Relaxed structures from a DFT study of Ga on Al's site at the threading screw (c-type) dislocation in AlN (P63mc)

They can include metastable forms and reference structures, such as a clean host or a free molecule. Learned potentials proposed many of the starting structures, and made any amorphous part.

The defect in the dipole's cell (Al335GaN336, charge +1, net moment 1 μB), relaxed in r2SCAN:
672
Lattice="17.0646 -18.8737 2.4891 20.2065 18.8737 -2.4891 0 0 9.9566" pbc="T T T"
N 26.644 11.683 -1.417
N 17.378 11.667 -1.333
N 15.838 14.324 -1.331
N 20.459 11.691 -1.207
N 23.552 11.695 -1.236
N 18.905 14.405 -1.108
N 22.004 14.404 -1.055
Al 14.229 9.879 -1.021
Al 26.67 9.885 -0.87
Al 15.8 7.216 -0.821
Al 17.353 9.876 -0.766
Al 15.796 12.532 -0.834
N 20.442 17.108 -0.808
Al 25.108 7.202 -0.737
Al 20.452 9.887 -0.653
Al 23.559 9.893 -0.688
Al 25.118 12.581 -0.676
Al 18.899 7.186 -0.642
Al 22.004 7.192 -0.613
Al 18.899 12.582 -0.629
Al 22.007 12.585 -0.577
Al 17.346 4.5 -0.55
Al 20.449 4.496 -0.455
Al 23.558 4.5 -0.5
Al 17.332 15.271 -0.532
Al 20.451 15.277 -0.399
Al 18.9 1.807 -0.22
Al 22.004 1.807 -0.202
N 4.91 4.509 -0.111
N 31.023 1.768 0.036
Al 23.511 -0.885 0.147
Al 1.791 0.886 0.078
Al 4.892 0.885 0.084
Al 35.937 0.881 0.113
N 7.978 4.616 0.095
Al 14.12 -0.923 0.204
Al 7.936 0.93 0.247
Al 32.732 0.898 0.217
N 9.331 2.075 0.17
N 32.804 4.495 0.197
Al 26.544 -0.942 0.363
N 9.597 7.208 0.405
Al 15.77 -3.581 0.5
Al 6.45 3.597 0.478
N 11.067 -4.501 0.601
Al 25.073 -3.6 0.556
Al 29.628 -1.438 0.604
N 11.158 4.502 0.59
N 11.155 9.895 0.551
N 29.755 -4.515 0.691
Al 11.06 1.499 0.672
N 29.677 4.513 0.682
Al 12.668 -3.528 0.827
Al 7.977 6.349 0.809
N 12.709 7.202 0.763
Al 26.603 -6.344 0.911
Al 31.281 3.546 0.884
Al 9.445 3.771 0.882
N 28.182 7.199 0.888
N 14.258 9.894 0.881
Al 28.07 -3.746 1.003
N 31.43 -1.944 1.03
N 12.872 1.958 1.04
N 26.631 9.881 1.03
N 7.977 -4.485 1.054
N 14.281 4.55 1.101
N 26.596 4.524 1.149
N 15.817 7.205 1.08
N 17.364 9.889 1.133
N 15.815 12.579 1.062
Al 11.133 -6.283 1.18
N 9.56 -1.736 1.219
Al 11.116 6.301 1.17
N 25.072 7.201 1.159
N 20.45 9.893 1.248
N 23.538 9.9 1.212
N 25.09 12.598 1.226
Al 9.574 -8.986 1.321
Al 29.734 -6.313 1.277
N 4.9 -4.475 1.343
Al 29.778 6.3 1.286
N 18.902 7.177 1.258
N 21.992 7.185 1.288
Al 12.671 8.992 1.322
N 18.907 12.604 1.271
N 21.997 12.603 1.323
N 28.085 1.862 1.366
N 17.347 4.469 1.35
N 20.443 4.47 1.447
N 23.535 4.48 1.401
N 17.359 15.311 1.366
Al 9.565 -3.616 1.51
N 6.426 -1.773 1.524
Al 28.221 8.993 1.472
Al 14.224 11.678 1.474
N 20.453 15.304 1.5
Al 8.017 -6.297 1.551
Al 31.313 -3.666 1.563
N 34.375 -1.745 1.612
N 15.771 1.745 1.586
N 25.062 1.78 1.611
Al 12.703 3.677 1.561
Al 14.235 6.339 1.578
Al 15.788 8.998 1.623
N 3.345 -1.768 1.661
N 18.883 1.765 1.682
N 21.987 1.769 1.7
Al 28.178 3.719 1.65
Al 26.646 6.333 1.657
Al 25.1 8.997 1.725
Al 17.35 11.671 1.745
Al 26.652 11.658 1.666
Al 15.804 14.343 1.727
Al 17.334 6.291 1.818
Al 18.896 8.981 1.802
Al 21.999 8.991 1.839
Al 23.554 11.688 1.842
Al 6.468 -3.607 1.913
Al 15.771 3.602 1.92
Al 20.443 6.29 1.921
Al 23.547 6.301 1.874
Al 20.449 11.684 1.869
N 17.306 -0.932 2
N 20.428 -0.925 1.999
N 1.791 0.926 1.979
N 4.896 0.932 1.989
Al 29.485 0.904 1.993
N 35.941 0.932 2.007
Al 25.093 3.621 1.991
Al 18.895 14.377 1.968
Al 22.004 14.379 2.022
Al 3.357 -3.599 2.07
N 14.097 -0.978 2.124
N 23.53 -0.927 2.051
N 7.941 0.942 2.111
N 32.74 0.995 2.131
Al 18.882 3.597 2.085
Al 21.99 3.601 2.107
Al 7.882 -0.885 2.219
N 26.57 -0.915 2.224
Al 32.743 -0.937 2.202
Al 10.673 -0.72 2.199
Al 14.136 0.944 2.192
N 18.859 -14.377 2.325
N 18.876 -3.612 2.27
N 21.992 -3.611 2.298
Al 4.891 -0.909 2.33
N 29.49 -0.814 2.28
Al 17.316 0.907 2.345
Al 26.545 0.914 2.311
Al 20.453 17.068 2.265
N 15.728 -14.379 2.414
N 20.433 -6.294 2.449
N 15.755 -3.619 2.395
Al 1.796 -0.908 2.365
Al 35.948 -0.909 2.352
Al 20.429 0.908 2.385
Al 23.525 0.912 2.39
N 10.97 0.997 2.432
N 6.47 3.623 2.384
N 17.309 -11.69 2.51
N 20.424 -11.678 2.484
N 18.873 -8.99 2.522
N 17.32 -6.3 2.497
N 25.106 -3.61 2.461
N 23.523 -11.642 2.607
N 15.764 -9.003 2.632
N 21.983 -8.975 2.559
N 23.55 -6.296 2.553
N 14.192 -11.682 2.686
N 25.105 -8.984 2.745
N 14.209 -6.339 2.693
N 12.639 -3.682 2.732
Al 15.743 -1.769 2.734
Al 18.87 -1.783 2.677
Al 21.976 -1.783 2.705
Al 3.35 1.783 2.667
N 9.551 3.697 2.741
N 8.024 6.328 2.709
Al 20.416 -15.294 2.849
N 26.661 -6.293 2.813
Al 25.065 -1.78 2.844
Al 6.432 1.787 2.77
Al 34.408 1.772 2.76
N 31.301 3.728 2.766
Al 17.309 -15.295 2.864
N 12.641 -8.992 2.885
Al 20.43 -4.479 2.926
N 28.203 -3.596 2.885
Al 14.197 -15.297 3.03
Al 18.873 -12.597 3.028
N 11.071 -11.678 2.994
Al 17.329 -4.48 2.974
Al 23.535 -4.481 3.022
Al 9.491 1.85 3.044
Al 4.905 4.487 2.964
Al 15.77 -12.597 3.128
Al 21.969 -12.585 3.079
Al 17.333 -9.899 3.144
Al 20.427 -9.887 3.11
Al 18.882 -7.185 3.076
Al 21.978 -7.176 3.109
N 11.085 -6.301 3.081
Al 28.223 -1.727 3.141
N 11.158 6.278 3.07
Al 23.517 -9.866 3.229
N 9.533 -8.987 3.219
Al 15.791 -7.205 3.195
N 29.778 -6.276 3.177
Al 14.244 -4.538 3.179
Al 7.975 4.523 3.226
Al 32.906 4.559 3.244
N 29.74 6.31 3.187
N 12.709 8.972 3.222
Al 14.229 -9.89 3.323
Al 25.078 -7.186 3.292
Al 26.617 -4.485 3.318
Al 12.728 -1.958 3.318
Al 31.471 1.998 3.297
Al 12.665 -12.584 3.373
N 9.423 -3.723 3.379
N 28.192 8.994 3.372
N 14.268 11.67 3.372
Al 26.633 -9.877 3.481
Al 12.68 -7.199 3.478
N 7.956 -6.328 3.452
N 31.341 -3.584 3.473
N 12.672 3.522 3.459
N 28.089 3.763 3.511
N 14.25 6.27 3.473
Al 9.565 7.192 3.475
N 15.811 8.973 3.521
Al 11.124 -9.889 3.623
Al 28.186 -7.187 3.596
N 26.607 6.34 3.557
N 25.08 8.999 3.625
Al 11.123 9.885 3.63
N 17.377 11.668 3.64
N 26.635 11.673 3.567
N 15.852 14.356 3.611
Al 11.102 -4.51 3.666
N 29.69 1.442 3.691
Al 11.073 4.494 3.687
N 17.351 6.265 3.717
N 18.91 8.969 3.701
N 21.998 8.983 3.74
N 23.548 11.701 3.743
Al 9.568 -7.203 3.838
Al 29.719 -4.496 3.765
N 6.427 -3.575 3.822
N 10.965 -1.375 3.798
N 15.79 3.56 3.811
Al 29.783 4.53 3.765
N 20.448 6.269 3.82
N 23.537 6.28 3.776
N 20.458 11.69 3.77
N 25.08 3.586 3.897
Al 12.662 7.186 3.853
N 18.913 14.397 3.87
N 22.008 14.406 3.924
N 3.339 -3.571 3.97
N 18.891 3.57 3.983
N 21.99 3.571 4.007
Al 28.219 7.212 3.959
Al 14.227 9.875 3.961
N 7.903 -0.867 4.066
N 32.864 -0.809 4.136
N 14.13 0.864 4.107
Al 26.662 9.883 4.113
Al 15.802 12.547 4.133
Al 7.967 -4.591 4.17
Al 9.287 -2.053 4.203
N 4.88 -0.875 4.229
N 35.97 -0.87 4.249
N 17.317 0.875 4.238
N 26.603 0.91 4.18
Al 28.028 2.047 4.218
Al 14.199 4.484 4.154
Al 15.777 7.185 4.157
Al 25.087 7.226 4.246
Al 17.344 9.87 4.21
N 20.461 17.108 4.168
N 1.795 -0.877 4.265
N 20.439 0.88 4.284
N 23.544 0.882 4.291
Al 12.465 1.765 4.266
Al 26.608 4.604 4.265
Al 18.887 7.182 4.334
Al 20.447 9.885 4.326
Al 23.55 9.901 4.292
Al 25.117 12.586 4.303
Al 4.901 -4.5 4.421
Ga 31.341 -1.899 4.398
Al 17.316 4.489 4.426
Al 21.993 7.195 4.367
Al 18.9 12.576 4.351
Al 22.006 12.588 4.403
Al 20.435 4.494 4.524
Al 23.539 4.507 4.479
Al 17.352 15.263 4.452
N 15.812 -1.824 4.63
N 18.905 -1.81 4.576
N 22.027 -1.806 4.606
N 3.38 1.811 4.568
Al 15.712 1.8 4.605
Al 20.458 15.276 4.579
N 20.422 -15.26 4.749
Al 3.348 -1.806 4.746
Al 6.431 -1.806 4.66
N 25.187 -1.798 4.748
Al 34.409 -1.807 4.65
N 6.516 1.81 4.672
Al 25.087 1.825 4.728
N 34.487 1.833 4.655
N 17.307 -15.26 4.764
N 20.453 -4.495 4.827
Al 18.868 1.804 4.751
Al 21.987 1.807 4.781
N 14.19 -15.25 4.924
N 18.876 -12.577 4.929
N 17.339 -4.505 4.873
N 23.582 -4.491 4.926
N 9.7 1.855 4.902
N 4.938 4.5 4.867
N 15.76 -12.572 5.027
N 21.986 -12.568 4.98
N 17.331 -9.894 5.043
N 20.439 -9.881 5.011
N 18.89 -7.192 4.977
N 22.003 -7.182 5.01
N 23.547 -9.869 5.128
N 15.792 -7.225 5.094
N 14.27 -4.613 5.075
N 28.49 -1.726 5.14
Al 17.354 -0.884 5.072
Al 20.453 -0.885 5.075
Al 23.575 -0.879 5.128
Al 1.827 0.886 5.059
Al 4.935 0.882 5.074
Al 36.018 0.884 5.093
N 31.671 2.126 5.107
N 8.057 4.514 5.117
N 32.919 4.632 5.144
Al 17.311 -17.09 5.165
N 14.213 -9.872 5.221
N 25.12 -7.19 5.19
N 26.708 -4.488 5.207
N 12.915 -2.073 5.151
Al 14.31 -0.928 5.23
Al 8.128 0.923 5.176
N 12.656 -12.523 5.262
Al 18.895 -3.578 5.349
Al 26.766 -0.892 5.275
Al 33.009 0.939 5.271
Al 18.873 -14.394 5.402
N 26.669 -9.886 5.379
N 12.651 -7.202 5.38
Al 22.001 -3.578 5.375
N 9.611 7.192 5.373
Al 15.775 -14.391 5.492
N 11.092 -9.881 5.523
N 28.237 -7.198 5.494
Al 20.439 -6.276 5.528
Al 15.797 -3.595 5.461
Al 30.024 1.447 5.466
Al 6.477 3.58 5.472
N 11.156 9.877 5.529
Al 17.334 -11.694 5.588
Al 20.427 -11.686 5.561
Al 18.886 -8.985 5.599
Al 21.979 -8.974 5.64
Al 17.344 -6.285 5.571
Al 23.542 -6.276 5.633
N 11.089 -4.499 5.566
Al 25.111 -3.575 5.554
N 11.18 4.498 5.581
Al 23.514 -11.668 5.694
Al 15.8 -8.999 5.712
N 9.538 -7.196 5.738
N 29.829 -4.508 5.657
Al 11.184 -1.498 5.65
N 29.768 4.498 5.665
N 12.706 7.186 5.749
Al 14.242 -11.664 5.761
Al 25.084 -8.983 5.821
Al 14.271 -6.346 5.786
Al 9.579 3.526 5.803
Al 8.017 6.292 5.779
Al 26.646 -6.287 5.881
Al 12.802 -3.769 5.861
Al 28.234 -3.551 5.901
Al 31.478 3.763 5.941
N 28.194 7.2 5.859
N 14.261 9.875 5.859
Al 12.682 -8.988 5.963
N 9.373 -1.957 6.015
N 14.271 4.481 6.037
N 26.645 9.898 6.012
N 15.844 12.535 6.031
Al 11.132 -11.667 6.08
Al 11.131 -6.297 6.145
N 7.965 -4.548 6.075
N 28.162 1.872 6.109
N 15.812 7.182 6.053
N 25.088 7.2 6.146
N 17.371 9.869 6.108
N 12.688 1.734 6.203
N 26.642 4.518 6.165
Al 11.114 6.279 6.16
N 18.907 7.172 6.235
N 20.456 9.889 6.227
N 23.546 9.902 6.192
N 25.103 12.608 6.202
Al 9.576 -8.985 6.297
Al 29.741 -6.299 6.265
N 4.899 -4.467 6.322
N 31.389 -1.828 6.311
N 17.349 4.471 6.328
Al 29.79 6.306 6.252
N 22 7.181 6.268
Al 12.674 8.979 6.3
N 18.916 12.595 6.252
N 22.006 12.604 6.302
N 20.454 4.468 6.425
N 23.557 4.468 6.38
Al 28.23 8.998 6.448
Al 14.237 11.66 6.443
N 17.372 15.297 6.357
Al 9.543 -3.676 6.536
N 34.442 -1.77 6.549
N 15.822 1.772 6.509
Al 12.682 3.615 6.492
Al 14.231 6.294 6.532
N 20.464 15.304 6.477
Al 8.011 -6.336 6.554
Al 31.332 -3.696 6.591
N 3.362 -1.764 6.647
N 6.475 -1.744 6.556
N 25.154 1.745 6.63
Al 28.236 3.656 6.601
Al 26.669 6.331 6.646
Al 15.789 8.98 6.596
Al 26.677 11.689 6.644
N 18.905 1.768 6.653
N 22.018 1.766 6.682
Al 25.112 9.003 6.705
Al 17.364 11.648 6.723
Al 15.841 14.279 6.729
Al 29.864 -0.967 6.832
Al 17.337 6.29 6.796
Al 18.903 8.974 6.78
Al 22.007 8.989 6.817
Al 20.459 11.681 6.848
Al 23.566 11.692 6.82
Al 6.474 -3.601 6.892
Al 15.779 3.606 6.897
Al 20.45 6.287 6.899
Al 23.559 6.295 6.852
Al 18.909 14.372 6.948
N 17.352 -0.931 6.978
N 20.458 -0.924 6.976
N 23.579 -0.93 7.022
N 1.814 0.927 6.96
N 4.939 0.934 6.969
N 35.972 0.931 6.999
Al 25.123 3.603 6.972
Al 22.017 14.381 7
N 17.339 -17.058 7.065
Al 3.362 -3.595 7.053
N 14.305 -0.943 7.095
N 29.985 0.821 7.136
N 32.903 0.94 7.135
N 8.149 0.979 7.096
Al 18.891 3.598 7.059
Al 22.004 3.598 7.087
N 18.892 -3.611 7.25
N 26.765 -0.98 7.185
Al 8.108 -0.943 7.165
Al 32.947 -0.894 7.233
Al 11.576 0.716 7.182
Al 14.366 0.884 7.204
Al 20.464 17.069 7.248
N 18.882 -14.373 7.303
N 22.006 -3.612 7.274
Al 1.813 -0.907 7.347
Al 4.928 -0.906 7.314
Al 35.981 -0.91 7.34
Al 17.357 0.909 7.319
Al 26.75 0.919 7.274
N 15.773 -14.359 7.391
N 20.441 -6.297 7.428
N 15.779 -3.621 7.367
N 25.121 -3.619 7.447
N 11.275 -1 7.413
Al 20.453 0.909 7.362
Al 23.57 0.908 7.365
N 6.49 3.619 7.368
N 17.326 -11.681 7.488
N 20.437 -11.682 7.463
N 18.882 -8.989 7.5
N 21.992 -8.986 7.539
N 17.331 -6.301 7.472
N 23.555 -6.3 7.532
N 23.547 -11.676 7.59
N 15.777 -8.988 7.612
Al 3.373 1.784 7.643
N 14.226 -11.637 7.662
N 25.105 -9.002 7.718
N 14.226 -6.324 7.686
N 12.697 -3.697 7.72
Al 18.898 -1.782 7.658
Al 22.001 -1.783 7.679
Al 6.502 1.77 7.706
N 9.608 3.68 7.708
N 8.035 6.336 7.671
Al 17.336 -15.29 7.844
Al 20.437 -15.294 7.827
N 26.658 -6.341 7.771
N 28.221 -3.707 7.786
Al 15.815 -1.786 7.755
Al 25.112 -1.775 7.788
Al 34.429 1.782 7.784
N 31.31 3.614 7.812
N 12.648 -8.978 7.864
Al 17.343 -4.484 7.949
Al 20.44 -4.48 7.905
Al 4.916 4.479 7.946
Al 14.245 -15.27 7.988
Al 18.885 -12.595 8.008
N 11.092 -11.658 7.983
N 11.089 -6.276 8.046
Al 23.538 -4.484 8.005
Al 12.757 -1.851 8.025
Al 15.787 -12.581 8.104
Al 21.982 -12.596 8.06
Al 17.34 -9.893 8.124
Al 20.433 -9.89 8.089
Al 18.889 -7.186 8.055
Al 21.983 -7.183 8.087
Al 31.277 1.756 8.065
N 11.162 6.298 8.061
Al 23.526 -9.89 8.205
N 9.539 -8.969 8.198
Al 15.803 -7.196 8.183
N 29.778 -6.313 8.165
Al 14.273 -4.521 8.207
Al 8.002 4.536 8.155
N 29.735 6.267 8.152
N 12.711 8.981 8.2
Al 14.243 -9.865 8.305
Al 25.075 -7.209 8.265
Al 26.619 -4.55 8.255
Al 9.519 1.957 8.294
Al 32.899 4.491 8.268
N 28.196 8.978 8.348
N 14.264 11.669 8.344
Al 12.716 -12.517 8.363
N 7.997 -6.27 8.449
N 31.421 -3.75 8.449
N 9.575 -3.522 8.434
Al 28.083 -1.985 8.369
N 12.824 3.721 8.361
N 14.291 6.325 8.433
Al 26.633 -9.896 8.456
Al 12.684 -7.186 8.452
N 28.187 3.519 8.506
N 26.644 6.282 8.54
Al 9.565 7.193 8.459
N 15.821 8.991 8.497
Al 11.128 -9.872 8.605
Al 28.183 -7.209 8.578
Al 11.145 4.508 8.647
N 25.095 8.985 8.602
Al 11.12 9.877 8.608
Al 11.173 -4.493 8.664
Al 29.745 -4.531 8.747
N 29.835 -1.339 8.656
N 17.364 6.275 8.698
N 18.917 8.971 8.681
N 22.004 8.981 8.717
Al 9.585 -7.184 8.829
N 6.457 -3.56 8.783
N 11.282 1.372 8.778
N 15.821 3.574 8.807
Al 29.797 4.491 8.751
N 20.458 6.27 8.799
N 23.549 6.271 8.75
Al 12.679 7.2 8.819
N 25.097 3.564 8.865
Al 28.231 7.196 8.947
N 3.357 -3.57 8.951
N 18.91 3.571 8.959
N 22.004 3.571 8.985
Al 8.047 -4.483 9.128
N 8.116 -0.863 9.08
N 32.938 -0.866 9.084
N 14.345 0.866 9.051
Al 31.511 -2.022 9.151
Al 9.78 -1.764 9.237
N 1.809 -0.878 9.245
N 4.931 -0.874 9.206
N 35.978 -0.878 9.239
N 17.369 0.876 9.218
N 26.707 0.858 9.179
Al 12.96 2.052 9.185
Al 26.659 4.523 9.22
Al 14.28 4.59 9.153
N 20.456 0.878 9.261
N 23.56 0.873 9.259
Al 4.93 -4.489 9.397
N 3.342 1.812 9.541
Al 28.168 1.914 9.486
Al 6.534 -1.799 9.577
N 18.87 -1.81 9.559
N 21.981 -1.812 9.578
N 6.435 1.827 9.601
Al 15.816 1.806 9.646
N 17.316 -15.26 9.745
N 20.434 -15.26 9.727
Al 3.378 -1.803 9.717
N 15.732 -1.81 9.657
N 25.059 -1.824 9.681
Al 34.42 -1.809 9.668
Al 25.12 1.809 9.669
N 34.329 1.806 9.684
N 20.432 -4.498 9.806
N 14.199 -15.258 9.894
N 18.875 -12.576 9.908
N 17.31 -4.5 9.852
N 23.544 -4.509 9.904
N 12.55 -1.857 9.883
N 15.759 -12.573 10.005
N 21.988 -12.575 9.96
N 17.321 -9.888 10.024
N 20.432 -9.883 9.99
N 18.875 -7.191 9.956
N 21.988 -7.189 9.987
Al 17.326 -17.09 10.15
N 23.538 -9.88 10.102
N 15.764 -7.2 10.081
N 14.19 -4.517 10.098
Al 17.313 -0.882 10.062
Al 20.424 -0.885 10.055
N 14.203 -9.88 10.205
N 25.089 -7.227 10.165
N 26.613 -4.61 10.157
N 27.924 -2.089 10.174
N 12.65 -12.572 10.263
N 12.635 -7.197 10.35
Al 18.875 -3.579 10.327
Al 18.878 -14.394 10.38
N 26.664 -9.891 10.358
Al 21.977 -3.581 10.354
Al 15.773 -14.391 10.466
Al 20.427 -11.689 10.539
N 11.088 -9.892 10.503
N 28.218 -7.214 10.48
Al 20.428 -6.278 10.506
Al 17.33 -11.692 10.566
Al 18.879 -8.984 10.578
Al 21.973 -8.979 10.615
Al 17.33 -6.279 10.554
Al 23.526 -6.289 10.608
Al 14.234 -11.68 10.747
Al 23.517 -11.674 10.664
Al 15.785 -8.988 10.692
N 9.541 -7.193 10.725
Al 25.071 -9.002 10.8
Al 14.228 -6.295 10.759
Al 12.676 -8.985 10.942
Al 11.123 -11.685 11.054
N 17.284 -17.064 12.049
